Relaxed structures from a DFT study of Al at the Σ11 (332)[1-10] symmetric tilt grain boundary in bcc Mo

They can include metastable forms and reference structures, such as a clean host or a free molecule. Learned potentials proposed many of the starting structures, and made any amorphous part.

A slab (AlMo151), relaxed in r2SCAN with the first 24 atoms held:
152
Lattice="8.9117 5.225 0 -8.9117 5.225 0 0 0 37.54" pbc="T T F"
Mo -0.002 0.821 16.909
Mo -4.458 6.046 16.909
Mo -0.002 6.046 16.909
Mo 4.454 6.046 16.909
Mo -2.23 2.281 17.808
Mo 2.226 2.281 17.808
Mo -2.23 7.506 17.808
Mo 2.226 7.506 17.808
Mo -4.458 3.699 18.123
Mo -0.002 3.699 18.123
Mo 4.454 3.699 18.123
Mo -0.002 8.924 18.123
Mo -0.002 1.111 19.419
Mo -4.458 6.336 19.419
Mo -0.002 6.336 19.419
Mo 4.454 6.336 19.419
Mo -6.686 4.928 19.713
Mo -2.23 4.928 19.713
Mo 2.226 4.928 19.713
Mo 6.682 4.928 19.713
Mo -4.458 3.476 20.641
Mo -0.002 3.476 20.641
Mo 4.454 3.476 20.641
Mo -0.002 8.701 20.641
Mo -4.458 4.2 6.487
Mo -0.002 4.2 6.487
Mo 4.454 4.2 6.487
Mo -0.002 9.425 6.487
Mo -6.686 5.541 7.046
Mo -2.23 5.541 7.046
Mo 2.225 5.541 7.046
Mo 6.681 5.541 7.046
Mo -0.002 1.808 7.62
Mo -4.458 7.033 7.62
Mo -0.002 7.033 7.62
Mo 4.454 7.033 7.62
Mo -2.228 3.155 8.18
Mo 2.228 3.155 8.18
Mo -2.228 8.38 8.18
Mo 2.228 8.38 8.18
Mo -4.456 4.622 8.91
Mo -0.001 4.622 8.91
Mo 4.455 4.622 8.91
Mo -0.001 9.847 8.91
Mo -6.685 6.011 9.569
Mo -2.229 6.011 9.569
Mo 2.227 6.011 9.569
Mo 6.683 6.011 9.569
Mo 0 2.244 10.252
Mo -4.456 7.469 10.252
Mo 0 7.469 10.252
Mo 4.456 7.469 10.252
Mo -2.23 3.655 10.927
Mo 2.225 3.655 10.927
Mo -2.23 8.88 10.927
Mo 2.226 8.88 10.927
Mo -4.457 5.085 11.63
Mo -0.001 5.085 11.63
Mo 4.455 5.084 11.63
Mo -0.001 10.31 11.63
Mo -6.686 6.516 12.287
Mo -2.23 6.516 12.287
Mo 2.226 6.516 12.287
Mo 6.681 6.516 12.287
Mo -4.458 2.72 12.956
Mo -0.003 2.72 12.956
Mo 4.453 2.72 12.956
Mo -0.003 7.945 12.956
Mo -6.686 4.139 13.64
Mo -2.23 4.139 13.64
Mo 2.226 4.139 13.64
Mo 6.682 4.139 13.64
Mo -0.003 0.336 14.276
Mo -4.459 5.561 14.276
Mo -0.003 5.561 14.276
Mo 4.453 5.561 14.276
Mo -2.23 1.766 14.979
Mo 2.226 1.766 14.979
Mo -2.23 6.991 14.979
Mo 2.225 6.991 14.979
Mo -4.459 3.173 15.62
Mo -0.003 3.174 15.62
Mo 4.453 3.174 15.62
Mo -0.003 8.399 15.62
Mo -6.686 4.621 16.31
Mo -2.231 4.621 16.311
Mo 2.225 4.621 16.31
Mo 6.681 4.621 16.31
Mo -2.231 2.048 21.228
Mo 2.224 2.046 21.227
Mo -2.23 7.272 21.229
Mo 2.226 7.272 21.228
Mo -0.002 0.598 21.921
Mo -4.459 5.824 21.923
Mo -0.003 5.823 21.921
Mo 4.454 5.824 21.916
Mo -6.686 4.416 22.562
Mo -2.231 4.417 22.562
Mo 2.228 4.418 22.563
Mo 6.68 4.418 22.562
Mo -4.459 2.984 23.27
Mo -0.003 2.985 23.266
Mo 4.453 2.986 23.267
Mo -0.001 8.21 23.267
Mo -2.229 1.563 23.901
Mo 2.224 1.567 23.898
Mo -2.226 6.792 23.899
Mo 2.227 6.788 23.901
Mo -0.002 0.142 24.585
Mo -4.458 5.37 24.586
Mo -0.003 5.367 24.586
Mo 4.454 5.367 24.59
Mo -6.684 3.946 25.255
Mo -2.229 3.945 25.253
Mo 2.221 3.939 25.251
Mo 6.687 3.94 25.252
Mo 0.001 2.51 25.924
Mo -4.455 7.731 25.902
Mo -0.001 7.736 25.924
Mo 4.455 7.736 25.909
Mo -6.689 6.309 26.612
Mo -2.226 6.311 26.613
Mo 2.228 6.312 26.604
Mo 6.684 6.312 26.604
Mo 4.456 4.885 27.239
Mo -4.454 4.883 27.293
Mo 0 4.891 27.291
Mo 0.001 10.115 27.292
Mo -2.234 3.446 27.973
Mo 2.25 3.461 27.984
Mo -2.25 8.685 27.986
Mo 2.236 8.671 27.974
Mo -0.014 2.037 28.626
Mo 4.458 7.226 28.626
Mo -4.456 7.258 28.602
Mo 0.017 7.263 28.626
Mo 2.205 5.832 29.348
Mo 6.711 5.832 29.349
Mo -6.687 5.814 29.352
Mo -2.221 5.814 29.353
Mo -4.454 4.478 29.945
Mo -0.009 4.459 29.927
Mo 0.009 9.683 29.927
Al 4.457 4.392 29.961
Mo 2.163 2.938 30.479
Mo -2.254 2.98 30.501
Mo -2.164 8.16 30.479
Mo 2.26 8.206 30.502
Mo -4.46 6.892 31.026
Mo 4.451 6.916 31.031
Mo -0.003 1.613 31.065
Mo 0.009 6.836 31.066

A slab (Mo152), relaxed in r2SCAN with the first 24 atoms held:
152
Lattice="8.9117 5.225 0 -8.9117 5.225 0 0 0 37.54" pbc="T T F"
Mo -0.002 0.821 16.909
Mo -4.458 6.046 16.909
Mo -0.002 6.046 16.909
Mo 4.454 6.046 16.909
Mo -2.23 2.281 17.808
Mo 2.226 2.281 17.808
Mo -2.23 7.506 17.808
Mo 2.226 7.506 17.808
Mo -4.458 3.699 18.123
Mo -0.002 3.699 18.123
Mo 4.454 3.699 18.123
Mo -0.002 8.924 18.123
Mo -0.002 1.111 19.419
Mo -4.458 6.336 19.419
Mo -0.002 6.336 19.419
Mo 4.454 6.336 19.419
Mo -6.686 4.928 19.713
Mo -2.23 4.928 19.713
Mo 2.226 4.928 19.713
Mo 6.682 4.928 19.713
Mo -4.458 3.476 20.641
Mo -0.002 3.476 20.641
Mo 4.454 3.476 20.641
Mo -0.002 8.701 20.641
Mo -4.458 4.2 6.487
Mo -0.002 4.2 6.487
Mo 4.454 4.2 6.487
Mo -0.002 9.425 6.487
Mo -6.686 5.541 7.046
Mo -2.23 5.541 7.046
Mo 2.226 5.541 7.046
Mo 6.681 5.541 7.046
Mo -0.002 1.808 7.62
Mo -4.457 7.033 7.62
Mo -0.002 7.033 7.62
Mo 4.454 7.033 7.62
Mo -2.228 3.155 8.18
Mo 2.228 3.155 8.18
Mo -2.228 8.38 8.18
Mo 2.228 8.38 8.18
Mo -4.456 4.622 8.91
Mo -0.001 4.622 8.91
Mo 4.455 4.622 8.91
Mo -0.001 9.847 8.91
Mo -6.685 6.011 9.569
Mo -2.229 6.011 9.569
Mo 2.227 6.011 9.569
Mo 6.683 6.011 9.569
Mo 0 2.244 10.252
Mo -4.456 7.469 10.252
Mo 0 7.469 10.252
Mo 4.456 7.469 10.252
Mo -2.23 3.654 10.927
Mo 2.225 3.654 10.927
Mo -2.23 8.879 10.927
Mo 2.225 8.879 10.927
Mo -4.457 5.084 11.63
Mo -0.001 5.084 11.63
Mo 4.455 5.084 11.63
Mo -0.001 10.309 11.63
Mo -6.686 6.516 12.287
Mo -2.23 6.516 12.287
Mo 2.226 6.516 12.287
Mo 6.681 6.516 12.287
Mo -4.459 2.72 12.956
Mo -0.003 2.72 12.956
Mo 4.453 2.72 12.956
Mo -0.003 7.945 12.956
Mo -6.686 4.139 13.64
Mo -2.23 4.139 13.64
Mo 2.226 4.139 13.64
Mo 6.682 4.139 13.64
Mo -0.003 0.335 14.276
Mo -4.459 5.56 14.276
Mo -0.003 5.56 14.276
Mo 4.453 5.56 14.276
Mo -2.23 1.766 14.979
Mo 2.226 1.766 14.979
Mo -2.23 6.991 14.979
Mo 2.226 6.991 14.979
Mo -4.459 3.173 15.62
Mo -0.003 3.174 15.62
Mo 4.453 3.173 15.62
Mo -0.003 8.398 15.62
Mo -6.687 4.621 16.31
Mo -2.231 4.621 16.31
Mo 2.225 4.621 16.31
Mo 6.681 4.621 16.31
Mo -2.231 2.046 21.228
Mo 2.225 2.046 21.228
Mo -2.231 7.271 21.228
Mo 2.225 7.271 21.228
Mo -0.003 0.599 21.921
Mo -4.459 5.824 21.921
Mo -0.003 5.824 21.921
Mo 4.453 5.824 21.921
Mo -6.686 4.417 22.561
Mo -2.23 4.417 22.561
Mo 2.225 4.417 22.561
Mo 6.681 4.417 22.561
Mo -4.459 2.987 23.265
Mo -0.003 2.987 23.265
Mo 4.453 2.987 23.265
Mo -0.003 8.212 23.265
Mo -2.23 1.566 23.898
Mo 2.226 1.566 23.898
Mo -2.23 6.791 23.898
Mo 2.226 6.791 23.898
Mo -0.003 0.147 24.583
Mo -4.459 5.372 24.583
Mo -0.003 5.372 24.583
Mo 4.453 5.372 24.583
Mo -6.686 3.943 25.253
Mo -2.23 3.943 25.253
Mo 2.225 3.943 25.253
Mo 6.681 3.943 25.253
Mo -0.001 2.511 25.91
Mo -4.457 7.736 25.91
Mo -0.001 7.736 25.91
Mo 4.455 7.736 25.91
Mo -6.686 6.307 26.612
Mo -2.231 6.307 26.612
Mo 2.225 6.307 26.612
Mo 6.681 6.307 26.612
Mo -4.456 4.897 27.288
Mo 0 4.897 27.288
Mo 4.455 4.897 27.288
Mo 0 10.122 27.288
Mo -2.229 3.439 27.97
Mo 2.226 3.439 27.97
Mo -2.229 8.664 27.97
Mo 2.226 8.664 27.97
Mo -0.001 2.05 28.629
Mo -4.457 7.275 28.63
Mo -0.001 7.275 28.629
Mo 4.455 7.275 28.629
Mo -6.684 5.808 29.359
Mo -2.228 5.808 29.359
Mo 2.228 5.808 29.359
Mo 6.684 5.808 29.359
Mo -4.458 4.461 29.919
Mo -0.002 4.461 29.919
Mo 4.454 4.461 29.919
Mo -0.002 9.686 29.919
Mo -2.231 2.97 30.493
Mo 2.224 2.97 30.493
Mo -2.23 8.195 30.493
Mo 2.225 8.195 30.493
Mo -0.003 1.629 31.053
Mo -4.458 6.854 31.052
Mo -0.003 6.854 31.053
Mo 4.454 6.854 31.053
